Relaxed structures from a DFT study of these cases:
- MoOCl4 adsorbed on a full inhibitor layer of ethanol (bound by EtOH + OH* → C2H5O* + H2O; 3.4 per nm²) on amorphous SiO2 with 4.1 OH per nm²
- the reaction [C2H5O]* + MoOCl4 → Cl* + [C2H5O]MoOCl3 at a full inhibitor layer of ethanol (bound by EtOH + OH* → C2H5O* + H2O; 3.4 per nm²) on amorphous SiO2 with 4.1 OH per nm²
- the reaction O-H* + MoOCl4 → O-MoOCl3* + HCl at a full inhibitor layer of ethanol (bound by EtOH + OH* → C2H5O* + H2O; 3.4 per nm²) on amorphous SiO2 with 4.1 OH per nm²
- MoOCl4 adsorbed on a full inhibitor layer of ethanol (bound by EtOH + OH* → C2H5O* + H2O; 3.4 per nm²), less one molecule per cell, on amorphous SiO2 with 4.1 OH per nm²
- the reaction O-H* + MoOCl4 → O-MoOCl3* + HCl at a full inhibitor layer of ethanol (bound by EtOH + OH* → C2H5O* + H2O; 3.4 per nm²), less one molecule per cell, on amorphous SiO2 with 4.1 OH per nm²
- the reaction [C2H5O]* + MoOCl4 → Cl* + [C2H5O]MoOCl3 at a full inhibitor layer of ethanol (bound by EtOH + OH* → C2H5O* + H2O; 3.4 per nm²), less one molecule per cell, on amorphous SiO2 with 4.1 OH per nm²

They can include metastable forms and reference structures, such as a clean host or a free molecule. Learned potentials proposed many of the starting structures, and made any amorphous part.

A slab (C10Cl4H32MoO61Si29), relaxed in r2SCAN+rVV10 with the first 34 atoms held:
137
Lattice="12.0481 0 0 -0.1842 12.0409 0 0 0 27.5" pbc="T T F"
H 6.495 8.504 6
H 1.397 2.37 6.221
H 5.891 4.253 6.189
H 11.44 11.547 6.235
O 0.269 11.591 6.618
O 0.771 2.226 6.933
O 8.161 3.645 7.092
H 10.633 4.226 7.212
Si 6.606 3.958 7.436
Si 6.571 8.685 7.449
Si 0.771 0.764 7.654
O 7.192 10.182 7.743
H 2.94 4.14 7.884
Si 9.444 3.98 8.027
O 5.941 2.668 8.148
O 7.549 7.546 8.092
O 5.076 8.57 8.086
O 2.237 0.405 8.21
O 6.488 5.182 8.481
O 9.145 0.083 8.704
O 11.695 0.874 8.784
O 9.067 5.368 8.81
O 3.884 10.753 8.875
O 9.703 2.679 8.951
Si 7.654 6.183 8.968
Si 7.948 10.878 9
Si 3.326 0.06 9.347
Si 10.2 1.178 9.301
Si 4.285 9.267 9.312
O 8.806 9.659 9.647
O 2.968 8.441 9.835
O 6.863 11.426 10.101
O 5.329 9.28 10.562
O 2.308 11.819 10.685
Si 3.005 4.295 9.33
O 3.001 5.892 9.458
O 4.467 1.166 9.66
Si 5.358 2.519 9.662
O 4.374 3.748 9.986
O 1.798 3.599 10.164
O 7.289 6.477 10.503
Si 2.853 7.021 10.571
O 6.527 2.638 10.785
O 10.326 1.089 10.905
Si 9.189 9.486 11.221
O 1.409 6.794 11.281
O 10.67 10.022 11.512
O 11.721 3.261 11.553
O 4.139 7.021 11.574
Si 1.287 3.309 11.676
O 9.007 7.97 11.732
Si 7.091 11.491 11.715
O 9.026 3.169 11.768
Si 10.434 2.356 11.924
Si 7.679 7.065 11.944
Si 4.981 8.387 11.911
Si 7.577 2.466 12.008
Si 2.005 0.284 12.137
O 7.89 0.883 12.096
O 8.17 10.37 12.096
O 1.96 1.921 12.227
O 0.321 11.813 12.362
O 6.412 7.933 12.523
O 1.673 4.576 12.655
Si 1.152 6.125 12.738
O 5.84 11.266 12.717
Si 11.389 10.629 12.824
O 3.976 9.227 12.861
O 8.03 5.869 12.95
O 11.683 6.156 13.324
O 2.746 11.602 13.265
O 10.719 1.824 13.41
O 0.199 9.376 13.393
O 7.039 2.885 13.482
O 1.913 7.181 13.732
Si 3.37 10.261 13.949
O 10.35 11.287 13.896
H 5.755 5.446 14.071
Si 1.124 8.476 14.369
Si 5.932 11.363 14.368
Si 10.214 0.744 14.505
Si 8.479 5.712 14.501
O 9.128 4.233 14.704
H 7.621 8.654 14.746
O 6.113 0.871 14.783
O 8.691 1.144 14.844
Si 7.297 1.977 14.83
Si 11.234 6.51 14.87
O 9.651 6.8 14.867
H 5.085 7.688 14.899
O 2.278 9.483 14.884
O 4.569 10.691 14.927
O 7.232 10.661 14.977
H 0.816 0.328 15.113
C 5.855 5.688 15.135
H 9.936 4.207 15.238
O 7.209 6.07 15.428
H 3.883 6.481 15.367
O 0.073 7.781 15.411
C 4.915 6.805 15.514
C 7.439 9.368 15.551
Cl 3.535 2.688 15.667
H 5.639 4.781 15.703
O 11.463 5.223 15.836
O 11.02 0.922 15.895
H 9.523 9.7 15.943
C 0.329 0.507 16.081
H 6.534 9.058 16.079
O 7.094 2.827 16.193
H 1.465 5.413 16.162
H 0.752 3.831 16.491
C 8.618 9.434 16.489
H 11.744 10.477 16.479
H 0.854 1.341 16.552
C 0.595 4.907 16.595
H 5.049 7.083 16.561
H 9.007 2.503 16.948
H 8.771 8.46 16.957
C 0.212 11.315 16.951
H 1.252 11.027 17.12
C 8.008 2.765 17.305
H 8.447 10.18 17.268
H 8.443 4.877 17.419
Cl 4.457 0.28 17.549
Mo 3.844 2.439 17.912
H 11.786 11.506 17.915
H 7.673 1.959 17.967
C 8.025 4.084 18.038
Cl 4.124 4.718 18.03
C 0.396 5.301 18.038
H 0.25 6.379 18.123
H 7.017 4.383 18.33
O 2.309 2.271 18.508
H 11.57 4.795 18.451
H 1.27 5.023 18.63
H 8.628 3.988 18.944
Cl 5.224 2.368 19.75

A slab (C10Cl4H32MoO61Si29), relaxed in r2SCAN+rVV10 with the first 34 atoms held:
137
Lattice="12.0481 0 0 -0.1842 12.0409 0 0 0 27.5" pbc="T T F"
H 6.495 8.504 6
H 1.397 2.37 6.221
H 5.891 4.253 6.189
H 11.44 11.547 6.235
O 0.269 11.591 6.618
O 0.771 2.226 6.933
O 8.161 3.645 7.092
H 10.633 4.226 7.212
Si 6.606 3.958 7.436
Si 6.571 8.685 7.449
Si 0.771 0.764 7.654
O 7.192 10.182 7.743
H 2.94 4.14 7.884
Si 9.444 3.98 8.027
O 5.941 2.668 8.148
O 7.549 7.546 8.092
O 5.076 8.57 8.086
O 2.237 0.405 8.21
O 6.488 5.182 8.481
O 9.145 0.083 8.704
O 11.695 0.874 8.784
O 9.067 5.368 8.81
O 3.884 10.753 8.875
O 9.703 2.679 8.951
Si 7.654 6.183 8.968
Si 7.948 10.878 9
Si 3.326 0.06 9.347
Si 10.2 1.178 9.301
Si 4.285 9.267 9.312
O 8.806 9.659 9.647
O 2.968 8.441 9.835
O 6.863 11.426 10.101
O 5.329 9.28 10.562
O 2.308 11.819 10.685
Si 3.009 4.294 9.329
O 3.01 5.889 9.469
O 4.468 1.163 9.659
Si 5.358 2.514 9.659
O 4.375 3.742 9.99
O 1.794 3.591 10.146
O 7.302 6.463 10.513
Si 2.855 7.024 10.575
O 6.534 2.623 10.775
O 10.34 1.101 10.904
Si 9.187 9.473 11.219
O 1.407 6.801 11.279
O 10.669 10.012 11.498
O 11.727 3.28 11.565
O 4.13 7.036 11.589
Si 1.295 3.314 11.664
O 9.011 7.958 11.731
Si 7.104 11.487 11.714
O 9.029 3.175 11.759
Si 10.441 2.368 11.923
Si 4.982 8.397 11.922
Si 7.591 2.45 11.988
Si 7.677 7.063 11.96
Si 1.991 0.288 12.128
O 7.926 0.872 12.077
O 8.168 10.357 12.092
O 1.955 1.924 12.22
O 0.303 11.822 12.339
O 6.412 7.939 12.522
O 1.714 4.58 12.629
Si 1.179 6.125 12.736
O 5.859 11.293 12.736
Si 11.389 10.625 12.803
O 3.996 9.251 12.88
O 8.004 5.892 13.003
O 11.724 6.113 13.35
O 2.718 11.606 13.26
O 10.716 1.83 13.411
O 0.218 9.381 13.365
O 7.034 2.837 13.46
O 1.934 7.19 13.727
O 10.349 11.28 13.877
Si 3.356 10.279 13.957
H 5.73 5.718 14.224
Si 1.127 8.481 14.355
Si 5.921 11.347 14.381
Si 10.227 0.734 14.494
Si 8.512 5.692 14.532
O 9.184 4.212 14.627
Si 7.315 1.971 14.821
O 6.164 0.828 14.893
O 8.704 1.112 14.866
Si 11.276 6.483 14.893
O 9.697 6.762 14.904
O 2.27 9.491 14.888
O 7.151 10.445 14.901
O 4.52 10.765 14.946
H 0.78 0.18 15.02
H 1.22 4.338 15.135
H 9.934 4.155 15.235
H 5.644 8.034 15.207
C 5.902 5.901 15.29
O 0.077 7.796 15.395
O 7.306 6.009 15.548
H 4.15 7.125 15.496
C 5.216 7.175 15.728
H 5.531 5.032 15.84
O 11.055 0.882 15.878
O 11.534 5.216 15.879
H 9.48 9.732 15.895
C 0.38 0.502 15.99
O 7.108 2.945 16.082
C 0.734 4.534 16.097
H 8.345 8.41 16.195
H 0.942 1.392 16.281
C 7.471 10.368 16.302
H 0.468 3.569 16.532
C 8.624 9.419 16.494
H 1.947 6.257 16.592
H 11.869 10.543 16.71
H 7.721 11.372 16.665
Cl 3.685 1.91 16.765
H 5.335 7.33 16.802
H 6.588 10.017 16.849
C 1.647 5.303 17.025
C 0.358 11.445 17.014
H 1.414 11.174 17.118
H 2.549 4.715 17.215
C 7.312 2.549 17.439
H 8.92 9.402 17.546
H 8.369 2.298 17.586
H 6.72 1.649 17.652
H 1.153 5.494 17.978
H -0.03 11.764 17.983
H 7.458 4.591 18.078
H 5.834 3.904 18.215
Cl 4.398 11.281 18.185
C 6.898 3.691 18.336
Mo 3.42 1.077 18.878
Cl 1.503 2.34 19.011
H 7.082 3.44 19.381
O 4.513 1.935 19.771
Cl 2.232 11.734 20.406

A slab (C10Cl4H32MoO61Si29), relaxed in r2SCAN+rVV10 with the first 34 atoms held:
137
Lattice="12.0481 0 0 -0.1842 12.0409 0 0 0 27.5" pbc="T T F"
H 6.495 8.504 6
H 1.397 2.37 6.221
H 5.891 4.253 6.189
H 11.44 11.547 6.235
O 0.269 11.591 6.618
O 0.771 2.226 6.933
O 8.161 3.645 7.092
H 10.633 4.226 7.212
Si 6.606 3.958 7.436
Si 6.571 8.685 7.449
Si 0.771 0.764 7.654
O 7.192 10.182 7.743
H 2.94 4.14 7.884
Si 9.444 3.98 8.027
O 5.941 2.668 8.148
O 7.549 7.546 8.092
O 5.076 8.57 8.086
O 2.237 0.405 8.21
O 6.488 5.182 8.481
O 9.145 0.083 8.704
O 11.695 0.874 8.784
O 9.067 5.368 8.81
O 3.884 10.753 8.875
O 9.703 2.679 8.951
Si 7.654 6.183 8.968
Si 7.948 10.878 9
Si 3.326 0.06 9.347
Si 10.2 1.178 9.301
Si 4.285 9.267 9.312
O 8.806 9.659 9.647
O 2.968 8.441 9.835
O 6.863 11.426 10.101
O 5.329 9.28 10.562
O 2.308 11.819 10.685
Si 3.007 4.297 9.332
O 3.003 5.893 9.468
O 4.468 1.166 9.66
Si 5.361 2.517 9.666
O 4.376 3.746 9.988
O 1.797 3.599 10.161
O 7.284 6.477 10.503
Si 2.853 7.024 10.579
O 6.52 2.63 10.806
O 10.327 1.093 10.905
Si 9.192 9.475 11.218
O 1.41 6.799 11.293
O 11.715 3.271 11.55
O 10.677 10.005 11.501
O 4.134 7.031 11.586
Si 1.282 3.312 11.672
O 9.006 7.96 11.728
Si 7.1 11.482 11.711
O 9.021 3.164 11.79
Si 10.435 2.358 11.927
Si 7.669 7.068 11.947
Si 4.979 8.397 11.921
Si 7.577 2.448 12.025
Si 1.996 0.288 12.131
O 7.905 0.869 12.096
O 8.183 10.37 12.09
O 1.951 1.924 12.226
O 0.312 11.813 12.337
O 6.408 7.939 12.528
O 1.672 4.574 12.657
Si 1.156 6.124 12.748
O 5.847 11.259 12.712
Si 11.405 10.611 12.806
O 3.976 9.24 12.874
O 8.005 5.869 12.956
O 11.686 6.15 13.334
O 2.724 11.606 13.266
O 10.74 1.819 13.408
O 0.233 9.361 13.355
O 7.048 2.823 13.516
O 1.92 7.169 13.749
O 10.387 11.265 13.901
Si 3.352 10.271 13.958
H 5.697 5.584 14.12
Si 1.128 8.472 14.366
Si 5.939 11.281 14.359
Si 10.274 0.725 14.505
Si 8.464 5.737 14.506
O 9.112 4.257 14.717
O 6.214 0.765 14.843
O 7.151 10.34 14.821
O 8.75 1.095 14.874
Si 7.348 1.917 14.857
Si 11.217 6.532 14.868
O 9.636 6.832 14.854
O 2.27 9.485 14.895
O 4.531 10.732 14.942
H 0.862 0.246 15.071
H 5.159 7.801 15.129
C 5.842 5.76 15.191
H 9.919 4.249 15.255
O 0.059 7.802 15.403
O 7.212 6.106 15.451
H 3.903 6.613 15.508
H 1.111 4.162 15.731
H 5.628 4.826 15.717
C 4.949 6.877 15.672
Cl 3.674 2.213 15.809
O 11.102 0.911 15.882
O 11.411 5.261 15.862
H 7.507 8.629 15.873
C 0.431 0.543 16.035
C 7.318 9.682 16.087
O 7.137 2.766 16.222
H 9.389 10.21 16.264
H 0.969 1.437 16.363
C 0.573 4.773 16.465
H 1.207 5.624 16.735
H 5.103 7.062 16.737
H 6.386 9.743 16.661
H -0.133 10.572 16.712
C 8.471 10.29 16.849
H 9.087 2.547 16.923
C 0.389 11.472 17.046
H 8.293 11.345 17.069
H 1.443 11.223 17.185
C 8.087 2.769 17.307
H 11.617 3.116 17.396
H 8.424 4.9 17.375
C 0.194 3.966 17.681
Cl 5.192 0.15 17.762
H 8.616 9.757 17.791
H 7.813 1.958 17.992
Mo 4.131 2.143 18.042
C 8.067 4.098 18.019
Cl 3.991 4.444 18.016
H -0.03 11.778 18.006
H 1.085 3.587 18.18
H 7.057 4.352 18.344
H 11.69 4.587 18.388
O 2.677 1.692 18.69
H 8.705 4.043 18.903
Cl 5.472 2.443 19.89

A slab (C10H32O60Si29), relaxed in r2SCAN+rVV10 with the first 34 atoms held:
131
Lattice="12.0481 0 0 -0.1842 12.0409 0 0 0 27.5" pbc="T T F"
H 6.495 8.504 6
H 1.397 2.37 6.221
H 5.891 4.253 6.189
H 11.44 11.547 6.235
O 0.269 11.591 6.618
O 0.771 2.226 6.933
O 8.161 3.645 7.092
H 10.633 4.226 7.212
Si 6.606 3.958 7.436
Si 6.571 8.685 7.449
Si 0.771 0.764 7.654
O 7.192 10.182 7.743
H 2.94 4.14 7.884
Si 9.444 3.98 8.027
O 5.941 2.668 8.148
O 7.549 7.546 8.092
O 5.076 8.57 8.086
O 2.237 0.405 8.21
O 6.488 5.182 8.481
O 9.145 0.083 8.704
O 11.695 0.874 8.784
O 9.067 5.368 8.81
O 3.884 10.753 8.875
O 9.703 2.679 8.951
Si 7.654 6.183 8.968
Si 7.948 10.878 9
Si 3.326 0.06 9.347
Si 10.2 1.178 9.301
Si 4.285 9.267 9.312
O 8.806 9.659 9.647
O 2.968 8.441 9.835
O 6.863 11.426 10.101
O 5.329 9.28 10.562
O 2.308 11.819 10.685
Si 3.01 4.296 9.331
O 3.009 5.891 9.471
O 4.467 1.165 9.659
Si 5.362 2.514 9.664
O 4.378 3.744 9.989
O 1.798 3.6 10.157
O 7.291 6.47 10.508
Si 2.852 7.025 10.578
O 6.525 2.621 10.797
O 10.336 1.097 10.904
Si 9.186 9.473 11.217
O 1.406 6.8 11.287
O 10.671 10.006 11.494
O 11.716 3.279 11.55
O 4.129 7.036 11.591
Si 1.283 3.314 11.667
O 9.007 7.958 11.729
Si 7.101 11.486 11.714
O 9.024 3.169 11.778
Si 10.437 2.362 11.922
Si 4.98 8.398 11.921
Si 7.586 2.44 12.011
Si 7.671 7.067 11.952
Si 1.995 0.289 12.128
O 7.934 0.866 12.078
O 8.169 10.358 12.09
O 1.947 1.925 12.222
O 0.312 11.813 12.334
O 6.408 7.938 12.526
O 1.677 4.578 12.65
Si 1.157 6.127 12.743
O 5.853 11.305 12.732
Si 11.403 10.612 12.795
O 3.993 9.251 12.879
O 8.003 5.885 12.981
O 11.692 6.148 13.342
O 0.232 9.363 13.346
O 2.725 11.61 13.263
O 10.735 1.823 13.405
O 7.047 2.803 13.498
O 1.924 7.175 13.741
O 10.378 11.263 13.882
Si 3.36 10.281 13.958
H 5.733 5.492 14.185
Si 1.132 8.478 14.357
Si 5.936 11.312 14.381
Si 10.273 0.72 14.494
Si 8.482 5.737 14.524
O 9.157 4.265 14.683
O 7.154 10.368 14.826
O 6.206 0.784 14.914
O 8.751 1.086 14.873
Si 7.355 1.924 14.853
Si 11.229 6.533 14.876
O 9.65 6.835 14.883
O 2.272 9.491 14.887
O 4.528 10.747 14.952
H 0.815 0.029 15.085
H 5.184 7.753 15.102
H 9.944 4.247 15.249
C 5.872 5.716 15.247
H 0.996 4.05 15.367
O 0.067 7.811 15.398
O 7.24 6.079 15.494
H 3.925 6.578 15.492
C 4.967 6.848 15.672
H 5.665 4.803 15.811
O 11.125 0.891 15.861
O 11.449 5.265 15.875
H 7.207 8.647 15.931
H 9.462 9.688 15.927
C 0.405 0.383 16.038
C 7.328 9.72 16.095
O 7.194 2.856 16.156
C 0.669 4.673 16.206
H 1.031 1.219 16.362
H 1.408 5.467 16.353
C 8.704 10.016 16.639
H 5.096 7.072 16.733
H 11.682 10.465 16.72
H 6.547 10.044 16.793
H 8.838 11.084 16.825
H 9.08 2.721 17.004
C 0.23 11.313 17.061
H 1.251 10.969 17.233
C 8.029 2.767 17.312
H 11.811 3.061 17.298
C 0.497 3.852 17.46
H 8.858 9.477 17.576
H 1.445 3.392 17.742
H 7.999 4.888 17.661
H 7.805 1.835 17.844
H 11.86 11.666 18.006
C 7.78 3.964 18.196
H 0.16 4.482 18.284
H 6.737 3.993 18.516
H 8.414 3.91 19.084

A slab (C10H32O60Si29), relaxed in r2SCAN+rVV10 with the first 34 atoms held:
131
Lattice="12.0481 0 0 -0.1842 12.0409 0 0 0 27.5" pbc="T T F"
H 6.495 8.504 6
H 1.397 2.37 6.221
H 5.891 4.253 6.189
H 11.44 11.547 6.235
O 0.269 11.591 6.618
O 0.771 2.226 6.933
O 8.161 3.645 7.092
H 10.633 4.226 7.212
Si 6.606 3.958 7.436
Si 6.571 8.685 7.449
Si 0.771 0.764 7.654
O 7.192 10.182 7.743
H 2.94 4.14 7.884
Si 9.444 3.98 8.027
O 5.941 2.668 8.148
O 7.549 7.546 8.092
O 5.076 8.57 8.086
O 2.237 0.405 8.21
O 6.488 5.182 8.481
O 9.145 0.083 8.704
O 11.695 0.874 8.784
O 9.067 5.368 8.81
O 3.884 10.753 8.875
O 9.703 2.679 8.951
Si 7.654 6.183 8.968
Si 7.948 10.878 9
Si 3.326 0.06 9.347
Si 10.2 1.178 9.301
Si 4.285 9.267 9.312
O 8.806 9.659 9.647
O 2.968 8.441 9.835
O 6.863 11.426 10.101
O 5.329 9.28 10.562
O 2.308 11.819 10.685
Si 3.011 4.293 9.329
O 3.009 5.889 9.46
O 4.466 1.165 9.659
Si 5.36 2.515 9.661
O 4.379 3.746 9.989
O 1.802 3.59 10.153
O 7.293 6.47 10.507
Si 2.851 7.02 10.568
O 6.535 2.628 10.777
O 10.335 1.091 10.904
Si 9.181 9.483 11.223
O 1.401 6.793 11.266
O 11.725 3.27 11.548
O 10.66 10.023 11.519
O 4.13 7.026 11.579
Si 1.291 3.307 11.666
O 9.005 7.966 11.733
Si 7.088 11.492 11.717
O 9.033 3.17 11.76
Si 10.441 2.36 11.921
Si 7.675 7.063 11.95
Si 4.979 8.389 11.914
Si 7.588 2.458 11.998
Si 2.001 0.281 12.135
O 7.91 0.877 12.086
O 8.153 10.357 12.099
O 1.954 1.919 12.226
O 0.318 11.808 12.359
O 6.408 7.931 12.523
O 1.686 4.578 12.638
Si 1.156 6.124 12.724
O 5.837 11.296 12.728
Si 11.386 10.627 12.827
O 3.991 9.236 12.873
O 8.018 5.882 12.975
O 11.692 6.134 13.325
O 2.738 11.599 13.265
O 10.731 1.829 13.407
O 0.194 9.372 13.397
O 7.043 2.874 13.466
O 1.917 7.184 13.712
O 10.355 11.29 13.903
Si 3.371 10.266 13.958
H 5.752 5.403 14.142
Si 1.125 8.469 14.365
Si 5.925 11.381 14.383
Si 10.227 0.751 14.506
Si 8.479 5.705 14.521
O 9.146 4.229 14.674
H 7.649 8.672 14.688
O 6.125 0.882 14.818
O 8.707 1.146 14.848
Si 7.314 1.985 14.824
Si 11.239 6.49 14.869
O 9.657 6.787 14.897
O 2.279 9.477 14.882
O 4.556 10.721 14.943
H 5.077 7.635 15.026
O 7.222 10.661 14.98
H 0.832 0.281 15.109
H 9.946 4.215 15.223
C 5.864 5.634 15.206
H 0.664 3.649 15.303
H 3.884 6.404 15.436
O 0.082 7.76 15.403
O 7.222 6.038 15.475
C 7.434 9.353 15.513
C 4.911 6.731 15.612
H 1.497 5.161 15.692
H 5.676 4.72 15.77
O 11.467 5.198 15.835
O 11.054 0.936 15.885
C 0.67 4.504 15.984
H 6.522 9.01 16.006
H 9.503 9.694 15.97
C 0.344 0.462 16.075
O 7.132 2.884 16.145
H 11.68 10.441 16.423
C 8.587 9.402 16.485
H 0.897 1.264 16.568
H 5.024 6.975 16.669
H 8.738 8.416 16.926
C 0.168 11.251 16.921
H 9.024 2.921 16.985
H 1.193 10.923 17.102
C 7.979 2.821 17.296
H 8.387 10.123 17.28
C 0.819 4.064 17.417
H 1.759 3.524 17.549
H -0.004 3.405 17.698
H 7.87 1.838 17.768
H 7.691 4.898 17.762
H 11.731 11.44 17.879
H 0.815 4.928 18.083
C 7.593 3.926 18.248
H 6.559 3.806 18.575
H 8.24 3.904 19.127

A slab (C10H32O60Si29), relaxed in r2SCAN+rVV10 with the first 34 atoms held:
131
Lattice="12.0481 0 0 -0.1842 12.0409 0 0 0 27.5" pbc="T T F"
H 6.495 8.504 6
H 1.397 2.37 6.221
H 5.891 4.253 6.189
H 11.44 11.547 6.235
O 0.269 11.591 6.618
O 0.771 2.226 6.933
O 8.161 3.645 7.092
H 10.633 4.226 7.212
Si 6.606 3.958 7.436
Si 6.571 8.685 7.449
Si 0.771 0.764 7.654
O 7.192 10.182 7.743
H 2.94 4.14 7.884
Si 9.444 3.98 8.027
O 5.941 2.668 8.148
O 7.549 7.546 8.092
O 5.076 8.57 8.086
O 2.237 0.405 8.21
O 6.488 5.182 8.481
O 9.145 0.083 8.704
O 11.695 0.874 8.784
O 9.067 5.368 8.81
O 3.884 10.753 8.875
O 9.703 2.679 8.951
Si 7.654 6.183 8.968
Si 7.948 10.878 9
Si 3.326 0.06 9.347
Si 10.2 1.178 9.301
Si 4.285 9.267 9.312
O 8.806 9.659 9.647
O 2.968 8.441 9.835
O 6.863 11.426 10.101
O 5.329 9.28 10.562
O 2.308 11.819 10.685
Si 3.011 4.296 9.331
O 3.006 5.889 9.483
O 4.469 1.164 9.661
Si 5.361 2.514 9.661
O 4.379 3.744 9.99
O 1.799 3.586 10.145
O 7.308 6.456 10.517
Si 2.847 7.028 10.585
O 6.541 2.624 10.776
O 10.349 1.105 10.902
Si 9.191 9.474 11.215
O 1.402 6.805 11.295
O 10.674 10.016 11.471
O 11.735 3.287 11.57
O 4.125 7.043 11.599
Si 1.304 3.319 11.666
O 9.022 7.958 11.724
Si 7.109 11.487 11.715
O 9.041 3.177 11.778
Si 10.455 2.367 11.924
Si 4.986 8.399 11.924
Si 7.603 2.442 11.984
Si 7.689 7.066 11.958
Si 1.993 0.294 12.127
O 7.953 0.868 12.051
O 8.162 10.346 12.092
O 1.963 1.929 12.224
O 0.303 11.835 12.331
O 6.418 7.935 12.519
O 1.726 4.583 12.629
Si 1.175 6.121 12.754
Si 11.408 10.615 12.775
O 5.871 11.331 12.755
O 4.018 9.265 12.89
O 8.031 5.906 13.013
O 0.261 9.381 13.307
O 2.721 11.613 13.258
O 10.742 1.811 13.402
O 11.724 6.088 13.379
O 7.041 2.8 13.463
O 1.931 7.188 13.74
O 10.351 11.246 13.847
Si 3.356 10.288 13.959
H 5.754 5.777 14.192
Si 1.126 8.49 14.348
Si 5.914 11.366 14.4
Si 10.248 0.699 14.465
Si 8.518 5.74 14.551
H 0.071 3.783 14.685
O 9.184 4.259 14.698
O 8.721 1.081 14.815
Si 7.341 1.94 14.824
O 6.155 0.844 14.949
Si 11.285 6.497 14.922
O 9.702 6.808 14.901
O 2.27 9.5 14.885
O 7.142 10.463 14.918
O 4.51 10.788 14.955
H 0.982 1.156 15.23
H 5.675 8.096 15.153
C 5.898 5.962 15.261
H 2.223 4.882 15.432
H 4.162 7.213 15.433
O 0.042 7.86 15.373
H 0.379 11.501 15.521
H 9.106 3.903 15.592
O 7.297 6.033 15.564
C 0.238 4.079 15.725
C 5.226 7.25 15.676
O 11.081 0.824 15.849
H 5.481 5.108 15.802
C 0.423 0.482 15.893
H 2.187 3.172 15.864
H 9.386 9.487 15.908
O 11.671 5.344 15.977
O 7.305 2.898 16.124
C 1.715 4.139 16.051
H 8.09 8.346 16.283
C 7.492 10.413 16.314
H 11.776 3.345 16.352
C 8.507 9.321 16.531
H 7.9 11.386 16.606
H 5.341 2.686 16.755
H 5.333 7.415 16.75
H 6.587 10.227 16.906
H 1.864 4.407 17.098
C 6.334 2.874 17.177
H 1.987 0.326 17.343
C 0.927 0.583 17.311
H 6.337 3.878 17.608
H 8.819 9.31 17.578
H 0.802 1.596 17.698
H 6.615 0.831 17.803
H 0.199 11.935 17.958
C 6.674 1.837 18.222
H 7.682 1.997 18.608
H 5.97 1.901 19.054

A slab (C10Cl4H32MoO61Si29), relaxed in r2SCAN+rVV10 with the first 34 atoms held:
137
Lattice="12.0481 0 0 -0.1842 12.0409 0 0 0 27.5" pbc="T T F"
H 6.495 8.504 6
H 1.397 2.37 6.221
H 5.891 4.253 6.189
H 11.44 11.547 6.235
O 0.269 11.591 6.618
O 0.771 2.226 6.933
O 8.161 3.645 7.092
H 10.633 4.226 7.212
Si 6.606 3.958 7.436
Si 6.571 8.685 7.449
Si 0.771 0.764 7.654
O 7.192 10.182 7.743
H 2.94 4.14 7.884
Si 9.444 3.98 8.027
O 5.941 2.668 8.148
O 7.549 7.546 8.092
O 5.076 8.57 8.086
O 2.237 0.405 8.21
O 6.488 5.182 8.481
O 9.145 0.083 8.704
O 11.695 0.874 8.784
O 9.067 5.368 8.81
O 3.884 10.753 8.875
O 9.703 2.679 8.951
Si 7.654 6.183 8.968
Si 7.948 10.878 9
Si 3.326 0.06 9.347
Si 10.2 1.178 9.301
Si 4.285 9.267 9.312
O 8.806 9.659 9.647
O 2.968 8.441 9.835
O 6.863 11.426 10.101
O 5.329 9.28 10.562
O 2.308 11.819 10.685
Si 3.022 4.307 9.323
O 3.069 5.902 9.429
O 4.468 1.161 9.657
Si 5.353 2.511 9.654
O 4.376 3.738 9.992
O 1.801 3.639 10.153
Si 2.859 7.015 10.548
O 7.362 6.368 10.567
O 6.527 2.618 10.769
O 10.314 1.082 10.905
O 1.386 6.778 11.178
Si 9.192 9.452 11.22
O 11.709 3.269 11.496
O 10.677 9.987 11.507
O 4.114 7.032 11.587
O 9.025 3.191 11.698
Si 1.27 3.34 11.654
O 8.992 7.94 11.739
Si 7.114 11.472 11.708
Si 10.427 2.376 11.883
Si 4.955 8.404 11.908
Si 7.597 2.462 11.964
Si 7.661 7.042 12.014
Si 1.975 0.302 12.122
O 7.886 0.876 12.111
O 8.198 10.367 12.088
O 1.936 1.946 12.207
O 0.283 11.844 12.327
O 6.395 7.965 12.462
O 1.593 4.62 12.636
Si 1.089 6.185 12.656
O 5.863 11.202 12.695
Si 11.361 10.654 12.81
O 3.962 9.257 12.859
O 11.603 6.316 13.165
O 7.904 6.061 13.308
O 2.698 11.619 13.262
O 10.662 1.905 13.396
O 7.125 2.914 13.449
O 0.178 9.44 13.436
O 1.894 7.229 13.623
O 10.296 11.352 13.831
Si 3.338 10.283 13.946
Si 1.113 8.481 14.349
Si 5.927 11.323 14.331
H 5.104 7.192 14.424
Si 10.224 0.793 14.487
H 0.114 3.687 14.63
O 6.119 0.85 14.686
Si 11.109 6.617 14.718
Si 7.29 1.949 14.755
Si 8.152 6.636 14.844
O 9.638 7.288 14.768
O 8.718 1.215 14.931
O 2.272 9.479 14.882
O 7.213 10.582 14.935
O 4.528 10.761 14.916
H 1.018 1.274 15.206
O 6.959 7.671 15.199
H 4.97 2.842 15.369
C 5.64 7.105 15.372
O 0.101 7.719 15.365
O 11.042 5.199 15.461
H 0.421 11.615 15.499
C -0.046 4.152 15.608
H 1.775 5.339 15.551
H 5.723 6.034 15.596
O 11.119 0.933 15.822
C 0.46 0.597 15.868
O 6.932 2.834 16.08
H 9.202 9.345 16.118
C 1.264 4.624 16.2
O 8.203 5.641 16.175
C 5.499 3.056 16.3
H 11.528 3.411 16.251
H 1.929 3.765 16.329
H 4.75 8.854 16.263
C 7.424 10.524 16.366
H 9.521 11.058 16.434
H 5.389 4.113 16.522
C 4.881 7.796 16.477
H 3.89 7.343 16.561
C 8.867 10.221 16.672
H 6.781 9.74 16.766
H 7.131 11.481 16.817
H 8.011 3.085 17.134
H 5.058 1.133 17.159
H 1.107 5.09 17.174
H 2.009 0.445 17.341
C 0.951 0.709 17.291
C 5.002 2.189 17.425
H 5.383 7.685 17.437
H 3.96 2.435 17.642
H 0.823 1.725 17.665
H 8.971 10.015 17.739
H 0.394 0.031 17.939
Cl 9.028 3.318 18.004
Mo 8.299 6.108 18.037
Cl 10.558 6.494 18.001
O 7.815 7.69 17.974
H 5.583 2.363 18.331
Cl 6.197 5.226 18.491
Cl 8.62 5.804 20.326
